Relaxed crystal structures

LiCu2AsS4 (I-42m), relaxed in r2SCAN:
{"group": "I-42m", "cell": {"a": 5.449, "c": 10.134}, "sites": [["Li", "2a", 0, 0, 0], ["Cu", "4d", 0, 0.5, 0.25], ["As", "2b", 0, 0, 0.5], ["S", "8i", 0.2324, 0.2324, 0.3702]]}

Li2ZnGeS4 (I-42m), relaxed in r2SCAN:
{"group": "I-42m", "cell": {"a": 5.273, "c": 11.332}, "sites": [["Li", "4d", 0, 0.5, 0.25], ["Zn", "2a", 0, 0, 0], ["Ge", "2b", 0, 0, 0.5], ["S", "8i", 0.2605, 0.2605, 0.1177]]}
